Relaxed structures: P42/mnm Bi2MgO6(100) on I23 Bi12GeO20(100)

2 cells of Bi2MgO6(100) on 1 of Bi12GeO20(100), with [010] along [001]; the film is strained by +4.8% and +3.6% in the plane and −4.9% along its normal. The learned potential PET-MAD placed the film on the substrate, for up to three pairs of terminations. DFT then relaxed up to 6 Å on each side of the interface, with the rest of the substrate held and the rest of the film rigid, and the same atoms of each slab alone.

The strained slab of P42/mnm Bi2MgO6(100) alone (40 Bi, 20 Mg and 120 O atoms), relaxed in r2SCAN+rVV10:
180
Lattice="10.1127 0 0 0 10.1127 0 0 0 35.84" pbc="T T F"
O 0.026 2.646 6.523
O 0.026 7.702 6.523
O 3.312 2.494 6.559
O 6.847 2.506 6.561
O 3.311 7.549 6.558
O 6.847 7.562 6.561
Bi 1.708 1.934 7.6
Mg 5.078 1.931 7.561
Bi 8.454 1.935 7.591
Bi 1.708 6.99 7.6
Mg 5.077 6.987 7.561
Bi 8.454 6.991 7.591
O 0.022 0.792 8.396
O 3.368 0.759 8.424
O 6.791 0.757 8.411
O 0.021 5.848 8.396
O 3.367 5.815 8.424
O 6.791 5.813 8.411
O 5.074 3.396 8.948
O 5.074 8.452 8.947
O 1.679 3.422 9.016
O 8.481 3.411 9.02
O 1.679 8.478 9.016
O 8.481 8.468 9.02
Mg 0.025 4.382 9.914
Bi 3.403 4.372 9.909
Bi 6.749 4.367 9.888
Mg 0.024 9.438 9.914
Bi 3.403 9.428 9.909
Bi 6.749 9.424 9.888
O 1.698 0.289 10.785
O 5.084 0.258 10.839
O 8.454 0.278 10.777
O 1.699 5.345 10.785
O 5.085 5.314 10.839
O 8.454 5.334 10.777
O 0.029 2.788 11.249
O 0.029 7.845 11.249
O 3.387 2.775 11.272
O 6.77 2.788 11.273
O 3.387 7.831 11.272
O 6.77 7.845 11.273
Bi 1.7 1.84 12.203
Mg 5.081 1.84 12.185
Bi 8.463 1.842 12.169
Bi 1.7 6.896 12.203
Mg 5.081 6.896 12.185
Bi 8.463 6.898 12.169
O 0.011 0.898 13.135
O 3.394 0.874 13.078
O 6.774 0.916 13.091
O 3.394 5.93 13.078
O 0.011 5.955 13.135
O 6.774 5.972 13.091
O 5.067 3.428 13.529
O 5.067 8.484 13.529
O 1.717 3.448 13.571
O 8.449 3.404 13.589
O 1.717 8.505 13.571
O 8.449 8.46 13.589
Mg 0.024 4.368 14.48
Bi 3.406 4.37 14.499
Bi 6.756 4.369 14.464
Mg 0.024 9.424 14.48
Bi 3.406 9.426 14.499
Bi 6.756 9.425 14.464
O 8.445 0.238 15.384
O 1.711 0.276 15.373
O 5.096 0.256 15.43
O 1.711 5.333 15.373
O 5.096 5.312 15.43
O 8.445 5.295 15.384
O 0.04 2.785 15.824
O 0.04 7.841 15.824
O 3.389 2.76 15.864
O 6.769 2.807 15.882
O 3.389 7.816 15.864
O 6.769 7.864 15.882
Bi 1.7 1.84 16.791
Mg 5.081 1.84 16.773
Bi 8.463 1.842 16.757
Bi 1.7 6.896 16.791
Mg 5.081 6.896 16.773
Bi 8.463 6.898 16.757
O 0.011 0.898 17.723
O 3.394 0.874 17.665
O 6.774 0.916 17.678
O 3.394 5.93 17.665
O 0.011 5.955 17.723
O 6.774 5.972 17.678
O 5.067 3.428 18.116
O 5.067 8.484 18.116
O 1.717 3.448 18.159
O 8.449 3.404 18.176
O 1.717 8.505 18.159
O 8.449 8.46 18.176
Mg 0.024 4.368 19.068
Bi 3.406 4.37 19.086
Bi 6.756 4.369 19.051
Mg 0.024 9.424 19.068
Bi 3.406 9.426 19.086
Bi 6.756 9.425 19.051
O 8.445 0.238 19.971
O 1.711 0.276 19.96
O 5.096 0.256 20.017
O 1.711 5.333 19.96
O 5.096 5.312 20.017
O 8.445 5.295 19.971
O 0.04 2.785 20.411
O 0.04 7.841 20.411
O 3.389 2.76 20.452
O 6.769 2.807 20.47
O 3.389 7.816 20.452
O 6.769 7.864 20.47
Bi 8.463 1.842 21.344
Bi 8.463 6.898 21.344
Bi 1.7 1.84 21.378
Mg 5.081 1.84 21.361
Bi 1.7 6.896 21.378
Mg 5.081 6.896 21.361
O 0.011 0.898 22.311
O 3.394 0.874 22.253
O 6.774 0.916 22.266
O 3.394 5.93 22.253
O 0.011 5.955 22.311
O 6.774 5.972 22.266
O 1.717 3.448 22.746
O 5.067 3.428 22.704
O 1.717 8.505 22.746
O 5.067 8.484 22.704
O 8.449 3.404 22.764
O 8.449 8.46 22.764
Bi 6.756 4.369 23.639
Bi 6.756 9.425 23.639
Mg 0.024 4.368 23.655
Bi 3.406 4.37 23.674
Mg 0.024 9.424 23.655
Bi 3.406 9.426 23.674
O 8.442 0.243 24.579
O 1.711 0.251 24.583
O 5.086 0.251 24.607
O 1.711 5.307 24.583
O 5.086 5.307 24.607
O 8.442 5.299 24.579
O 0.027 2.786 25.01
O 0.027 7.843 25.01
O 3.392 2.802 25.075
O 6.757 2.814 25.07
O 3.392 7.858 25.075
O 6.757 7.871 25.07
Mg 5.078 1.849 25.937
Bi 8.459 1.842 25.936
Mg 5.078 6.905 25.937
Bi 8.459 6.898 25.936
Bi 1.693 1.837 25.955
Bi 1.693 6.894 25.955
O 3.417 0.884 26.836
O 6.741 0.896 26.839
O 3.417 5.94 26.836
O 6.741 5.953 26.839
O 0.018 0.879 26.911
O 0.018 5.935 26.911
O 1.724 3.296 27.435
O 5.077 3.315 27.445
O 8.433 3.298 27.424
O 1.724 8.352 27.435
O 5.077 8.371 27.445
O 8.433 8.354 27.424
Bi 6.774 4.451 28.245
Bi 6.774 9.507 28.245
Mg 0.019 4.463 28.288
Bi 3.387 4.45 28.254
Mg 0.019 9.52 28.288
Bi 3.387 9.507 28.254
O 5.081 0.106 29.323
O 8.373 5.045 29.285
O 1.785 5.051 29.287
O 5.081 5.162 29.323
O 1.785 10.107 29.287
O 8.373 10.101 29.285

The interface (88 Bi, 4 Ge, 20 Mg and 200 O atoms), relaxed in r2SCAN+rVV10:
312
Lattice="10.1127 0 0 0 10.1127 0 0 0 57.6" pbc="T T F"
O 3.459 5.045 7.07
O 6.66 5.066 7.072
Bi 5 3.392 7.526
Bi 5.116 6.715 7.526
Bi 6.849 0.262 7.571
Bi 3.261 9.844 7.574
O 7.903 2.098 7.895
O 2.202 8.006 7.89
O 0.222 3.726 8.026
O 9.889 6.387 8.026
O 5.136 1.267 8.217
O 4.972 8.838 8.223
Bi 1.959 4.95 8.572
Bi 8.158 5.164 8.578
Bi 9.818 1.906 8.838
O 3.146 3.088 8.774
O 6.968 7.024 8.778
Bi 0.289 8.207 8.839
O 2.481 0.173 9.44
O 7.629 9.938 9.439
O 5.867 3.922 9.538
O 4.243 6.187 9.536
Bi 3.268 1.909 10.572
O 8.792 2.553 10.613
Ge 5.055 5.056 10.635
O 1.318 7.559 10.61
Bi 6.843 8.205 10.572
Bi 6.854 1.759 10.876
O 1.328 2.568 10.858
O 8.782 7.541 10.862
Bi 3.256 8.353 10.875
O 3.977 4.139 11.665
O 6.13 5.974 11.668
O 7.649 0.158 12.099
O 2.467 9.956 12.097
Bi 0.152 1.771 12.536
Bi 8.288 4.904 12.482
Bi 1.825 5.208 12.482
Bi 9.961 8.342 12.536
O 7.036 3.077 12.691
O 3.077 7.036 12.691
O 4.934 1.349 13.211
O 5.179 8.764 13.211
O 9.99 3.708 13.268
O 0.123 6.405 13.268
O 1.98 1.98 13.788
O 8.133 8.133 13.788
Bi 5.208 3.286 13.943
Bi 4.904 6.827 13.943
Bi 3.231 0.152 13.997
Bi 6.881 9.961 13.997
O 2.557 4.934 14.419
O 7.556 5.179 14.419
O 9.09 1.023 14.745
O 1.023 9.09 14.745
O 6.405 2.5 15.645
Bi 1.771 3.231 15.616
Bi 8.342 6.881 15.616
O 3.708 7.613 15.645
Ge 0 0 15.768
O 3.708 2.5 15.89
Bi 8.342 3.231 15.92
Bi 1.771 6.881 15.92
O 6.405 7.613 15.89
O 1.023 1.023 16.791
O 9.09 9.09 16.791
O 7.556 4.934 17.116
O 2.557 5.179 17.116
Bi 6.881 0.152 17.538
Bi 3.231 9.961 17.538
Bi 4.904 3.286 17.593
Bi 5.208 6.827 17.593
O 8.133 1.98 17.747
O 1.98 8.133 17.747
O 5.179 1.349 18.324
O 0.123 3.708 18.268
O 9.99 6.405 18.267
O 4.934 8.764 18.324
O 3.077 3.077 18.844
O 7.036 7.036 18.844
Bi 9.961 1.771 18.999
Bi 0.152 8.342 18.999
Bi 1.825 4.904 19.053
Bi 8.288 5.208 19.053
O 2.5 0.123 19.475
O 7.613 9.99 19.475
O 6.079 4.033 19.801
O 4.033 6.079 19.801
Bi 3.286 1.825 20.672
O 8.764 2.557 20.702
O 1.349 7.556 20.702
Bi 6.827 8.288 20.672
Ge 5.056 5.056 20.824
O 1.349 2.557 20.947
O 8.764 7.556 20.947
Bi 6.827 1.825 20.976
Bi 3.286 8.288 20.976
O 4.009 4.013 21.792
O 6.052 6.038 21.903
O 7.631 0.216 22.198
O 2.49 9.96 22.296
Bi 8.191 4.907 22.546
Bi 0.106 1.768 22.553
Bi 10.037 8.292 22.552
O 6.894 3.135 22.743
O 3.062 6.978 22.715
Bi 1.893 5.165 22.775
O 5.505 8.616 22.908
O 4.808 1.314 23.315
O 9.743 3.611 23.396
O 0.116 6.381 23.357
O 1.915 2.2 23.707
O 8.368 8.314 23.917
Bi 5.173 3.276 24.098
Bi 4.939 7.003 24.057
Bi 3.075 0.499 24.186
Bi 6.818 9.868 24.157
O 7.383 5.145 24.498
O 2.628 4.981 24.741
O 8.906 0.968 25.03
O 3.71 8.726 24.991
O 1.237 9.819 25.105
O 6.427 2.383 25.535
Bi 8.32 3.119 25.634
Bi 8.271 6.901 25.593
O 6.423 7.814 25.579
O 3.454 1.855 25.775
Bi 1.861 3.345 25.884
Ge 10 0.218 26.174
Bi 2.086 7.884 26.205
O 9.836 8.697 26.884
O 0.241 1.535 27.293
O 2.995 3.764 27.64
O 2.673 9.407 27.56
O 3.305 6.799 27.714
O 8.114 3.41 27.811
O 7.892 0.133 27.86
O 8.001 6.784 27.901
Bi 3.733 1.914 28.564
Bi 8.724 8.501 28.808
Bi 8.84 1.733 28.876
Mg 3.711 5.151 28.874
Mg 8.707 5.12 28.964
Bi 3.792 8.394 28.982
O 4.831 10.006 29.548
O 4.789 3.52 29.595
O 9.899 6.822 29.585
O 9.789 -0.001 29.748
O 9.836 3.449 29.66
O 4.818 6.703 29.718
O 2.166 1.805 30.062
O 7.194 1.752 30.178
O 2.157 5.128 30.157
O 7.228 5.087 30.238
O 2.192 8.431 30.267
O 7.226 8.431 30.253
Mg 6.256 0.024 31.066
Mg 1.24 0.06 31.088
Bi 1.25 3.407 31.098
Bi 6.223 3.409 31.115
Bi 1.187 6.76 31.143
Bi 6.287 6.743 31.178
O 5.258 1.702 31.944
O 0.245 1.73 31.97
O 0.241 5.076 32.025
O 0.251 8.465 32.001
O 5.29 8.454 31.977
O 5.319 5.087 32.089
O 7.842 0.043 32.448
O 2.805 0.057 32.435
O 2.823 3.408 32.48
O 7.835 3.389 32.487
O 2.783 6.777 32.508
O 7.873 6.77 32.514
Bi 3.738 1.718 33.419
Bi 8.794 1.718 33.419
Mg 3.738 5.099 33.401
Mg 8.795 5.099 33.401
Bi 3.737 8.481 33.385
Bi 8.793 8.481 33.385
O 4.704 3.412 34.293
O 9.76 3.412 34.293
O 4.662 6.792 34.306
O 9.719 6.792 34.306
O 4.68 0.029 34.351
O 9.736 0.029 34.351
O 2.15 5.085 34.744
O 7.206 5.085 34.744
O 2.13 1.735 34.786
O 7.186 1.735 34.786
O 2.174 8.467 34.804
O 7.231 8.467 34.804
Mg 1.21 0.041 35.696
Mg 6.266 0.041 35.696
Bi 1.208 3.425 35.714
Bi 6.264 3.425 35.714
Bi 1.21 6.774 35.679
Bi 6.266 6.774 35.679
O 0.245 1.729 36.588
O 5.302 1.729 36.588
O 0.266 5.114 36.645
O 5.322 5.114 36.645
O 0.283 8.463 36.599
O 5.34 8.463 36.599
O 2.793 0.057 37.039
O 7.85 0.057 37.039
O 2.818 3.407 37.08
O 7.874 3.407 37.08
O 2.771 6.786 37.098
O 7.827 6.786 37.098
Bi 3.738 1.718 38.006
Bi 8.794 1.718 38.006
Mg 3.738 5.099 37.988
Mg 8.795 5.099 37.988
Bi 3.737 8.481 37.972
Bi 8.793 8.481 37.972
O 4.68 0.029 38.938
O 9.736 0.029 38.938
O 4.704 3.412 38.881
O 9.76 3.412 38.881
O 4.662 6.792 38.893
O 9.719 6.792 38.893
O 2.15 5.085 39.332
O 7.206 5.085 39.332
O 2.13 1.735 39.374
O 7.186 1.735 39.374
O 2.174 8.467 39.392
O 7.231 8.467 39.392
Mg 1.21 0.041 40.283
Mg 6.266 0.041 40.283
Bi 1.208 3.425 40.302
Bi 6.264 3.425 40.302
Bi 1.21 6.774 40.267
Bi 6.266 6.774 40.267
O 0.245 1.729 41.176
O 5.302 1.729 41.176
O 0.266 5.114 41.233
O 5.322 5.114 41.233
O 0.283 8.463 41.187
O 5.34 8.463 41.187
O 2.793 0.057 41.627
O 7.85 0.057 41.627
O 2.818 3.407 41.667
O 7.874 3.407 41.667
O 2.771 6.786 41.685
O 7.827 6.786 41.685
Bi 3.738 1.718 42.594
Bi 8.794 1.718 42.594
Mg 3.738 5.099 42.576
Mg 8.795 5.099 42.576
Bi 3.737 8.481 42.56
Bi 8.793 8.481 42.56
O 4.68 0.029 43.526
O 9.736 0.029 43.526
O 4.704 3.412 43.468
O 9.76 3.412 43.468
O 4.662 6.792 43.481
O 9.719 6.792 43.481
O 2.15 5.085 43.92
O 7.206 5.085 43.92
O 2.13 1.735 43.962
O 7.186 1.735 43.962
O 2.174 8.467 43.979
O 7.231 8.467 43.979
Mg 1.21 0.041 44.871
Mg 6.266 0.041 44.871
Bi 1.208 3.425 44.889
Bi 6.264 3.425 44.889
Bi 1.21 6.774 44.854
Bi 6.266 6.774 44.854
O 0.271 1.729 45.799
O 5.327 1.729 45.799
O 0.271 5.104 45.822
O 5.327 5.104 45.822
O 0.279 8.46 45.795
O 5.335 8.46 45.795
O 2.792 0.045 46.225
O 7.848 0.045 46.225
O 2.776 3.409 46.291
O 7.833 3.409 46.291
O 2.764 6.775 46.285
O 7.82 6.775 46.285
Bi 3.741 1.71 47.17
Bi 8.797 1.71 47.17
Mg 3.729 5.096 47.153
Mg 8.786 5.096 47.153
Bi 3.736 8.477 47.151
Bi 8.792 8.477 47.151
O 4.699 0.036 48.126
O 9.755 0.036 48.126
O 4.694 3.435 48.051
O 9.75 3.435 48.051
O 4.682 6.759 48.054
O 9.738 6.759 48.054
O 2.28 8.451 48.639
O 7.336 8.451 48.639
O 2.283 1.742 48.65
O 7.339 1.742 48.65
O 2.263 5.095 48.661
O 7.32 5.095 48.661
Mg 1.115 0.037 49.503
Mg 6.171 0.037 49.503
Bi 1.128 3.405 49.47
Bi 6.184 3.405 49.47
Bi 1.127 6.792 49.461
Bi 6.183 6.792 49.461
O 0.527 1.802 50.502
O 5.583 1.802 50.502
O 0.416 5.099 50.538
O 5.472 5.099 50.538
O 0.533 8.391 50.501
O 5.59 8.391 50.501
